Relaxed surfaces of Cd2CuInS4 (I-4)

Miller indices refer to the conventional cell with roughly a = 5.7 Å, c = 11.3 Å. A slab's termination, or an adsorbate's site, needn't be the most stable one. Unless it was free, the lattice is the bulk crystal's, which may come from another functional.

A (102) slab (12 Cd, 6 Cu, 6 In and 24 S atoms), relaxed in r2SCAN+rVV10 with the first 16 atoms held:
48
Lattice="5.6989 0 0 0 16.0354 0 0 0 24.6515" pbc="T T F"
S 4.349 3.942 11.199
Cd 2.849 1.9 11.342
In 2.849 5.908 11.342
S 4.146 8.019 11.343
Cu 2.849 9.917 11.342
Cd 2.849 13.926 11.342
S 4.199 11.778 11.378
S 4.402 15.93 11.449
S 1.5 9.934 13.203
Cd 0 3.883 13.346
Cd 0 7.892 13.346
In 0 11.901 13.346
S 1.297 14.012 13.347
Cu 0 15.91 13.346
S 1.35 1.735 13.383
S 1.552 5.887 13.453
S 4.57 3.912 7.111
S 4.291 7.989 7.18
S 4.211 12.045 7.171
S 4.326 15.828 7.272
Cd 3.238 1.967 7.76
Cd 3.215 5.788 7.761
In 3.164 10.016 7.875
Cu 3.317 13.944 7.863
Cu 5.505 3.877 9.175
S 1.522 14 9.205
S 1.282 2.057 9.344
Cd 0.003 7.864 9.306
Cd 5.623 12.079 9.271
In 5.693 15.959 9.289
S 1.318 5.719 9.383
S 1.407 9.968 9.534
S 4.265 15.861 15.155
S 4.085 3.998 15.333
In 2.854 1.826 15.37
S 4.166 7.701 15.378
Cd 2.838 9.93 15.417
Cu 2.688 5.88 15.483
S 4.44 11.871 15.459
Cd 2.745 13.786 15.486
Cd 0.324 3.896 16.876
In 0.387 7.873 16.889
Cu 0.511 11.855 16.867
Cd 0.322 15.693 16.906
S 1.527 1.813 17.454
S 1.611 5.889 17.499
S 1.42 9.94 17.511
S 1.472 13.692 17.616

A (110) slab (12 Cd, 6 Cu, 6 In and 24 S atoms), relaxed in r2SCAN+rVV10:
48
Lattice="8.0595 0 0 0 11.2793 0 0 0 26.4693" pbc="T T F"
S 1.944 3.645 6.978
S 4.171 9.464 7.266
In 2.15 5.688 8.044
Cd 5.479 0.011 8.162
S 7.694 1.079 8.89
S 0.473 7.274 8.903
Cd 2.404 8.952 8.945
S 4.369 6.516 8.996
Cu 2.314 3.198 9.095
Cu 5.145 8.678 9.156
S 3.962 1.643 9.422
Cd 6.14 2.761 9.909
In 7.94 11.146 11.035
S 2.025 4.175 11.118
Cd 0.234 6.058 11.117
S 5.973 9.572 11.053
In 4.067 5.601 11.218
S 1.967 9.85 11.282
Cd 4.04 0.037 11.352
S 6.254 4.491 11.611
S 7.88 1.442 13.007
S 3.786 7.182 13.102
Cd 2.019 2.68 13.173
Cu 1.923 8.544 13.172
Cu 6.137 2.905 13.298
Cd 6.041 8.319 13.296
S 4.274 1.542 13.367
S 0.179 7.081 13.462
S 1.806 10.131 14.858
Cd 4.019 5.677 15.117
S 6.092 4.21 15.187
In 3.993 11.241 15.251
Cd 7.825 0.418 15.352
S 2.087 3.933 15.416
In 0.119 5.506 15.435
S 6.035 9.814 15.351
Cd 1.919 8.401 16.56
S 4.097 7.283 17.047
Cu 2.914 3.038 17.313
Cu 5.745 8.838 17.375
S 3.69 0.876 17.474
Cd 5.655 3.312 17.524
S 7.586 1.634 17.566
S 0.366 6.718 17.58
Cd 2.58 5.651 18.307
In 5.909 0.048 18.425
S 3.888 3.825 19.203
S 6.115 9.285 19.491

A (103) slab (8 Cd, 4 Cu, 4 In and 16 S atoms), relaxed in r2SCAN+rVV10 with the first 12 atoms held:
32
Lattice="5.6989 0 0 -2.8495 10.2411 0 0 0 26.5626" pbc="T T F"
Cd 2.849 0.727 11.113
S 4.402 2.672 11.61
Cd 2.849 4.659 11.897
S -1.35 6.689 12.156
In 2.849 8.59 12.682
S 1.297 0.419 13.096
Cu 0 2.28 13.467
S 1.35 4.098 13.866
Cd 0 6.211 14.251
S 1.552 8.156 14.748
Cd 0 10.143 15.036
S 4.349 1.932 15.295
S 4.422 3.38 7.396
Cu 2.919 2.085 8.115
S -1.053 7.373 8.077
Cd 3.257 5.383 8.367
S 1.34 1.041 9.067
Cd 3.154 8.921 9.112
In -0.03 3.081 9.515
S 1.298 5.159 9.918
Cu -0.209 6.998 10.167
S 1.297 8.795 10.709
In 2.833 3.775 15.868
S -1.64 5.943 16.173
Cu 2.728 7.788 16.749
S -1.522 9.595 16.982
Cd 0.011 1.538 17.548
Cd 0.272 5.586 17.716
S 1.558 3.489 17.922
In 0.424 9.501 18.515
S 1.59 7.405 18.682
S 4.129 1.236 19.417

A (101) slab (6 Cd, 3 Cu, 3 In and 12 S atoms), relaxed in r2SCAN+rVV10 with the first 10 atoms held:
24
Lattice="5.6989 0 0 -2.8495 6.3186 0 0 0 29.0369" pbc="T T F"
Cu 2.849 2.517 11.674
S 4.146 0.717 12.277
In 0 5.034 12.945
S 1.5 3.123 13.433
Cd 0 1.232 14.217
S -1.297 5.683 14.954
Cd 2.849 3.749 15.489
S 4.199 1.723 16.205
Cu 0 6.265 16.76
S 1.297 4.466 17.363
S 4.029 3.437 7.17
In 3.204 1.593 8.336
S 1.506 5.794 8.297
Cd -0.02 3.913 8.928
S 1.407 1.996 9.959
Cd 2.856 6.222 10.355
S -1.464 4.27 11.138
In 0.028 2.457 17.961
S 1.443 0.488 18.548
Cd 2.737 4.928 19.407
S 4.319 2.988 19.98
Cd 3.14 0.754 20.32
Cu 0.133 4.13 20.957
S 1.611 5.486 21.619
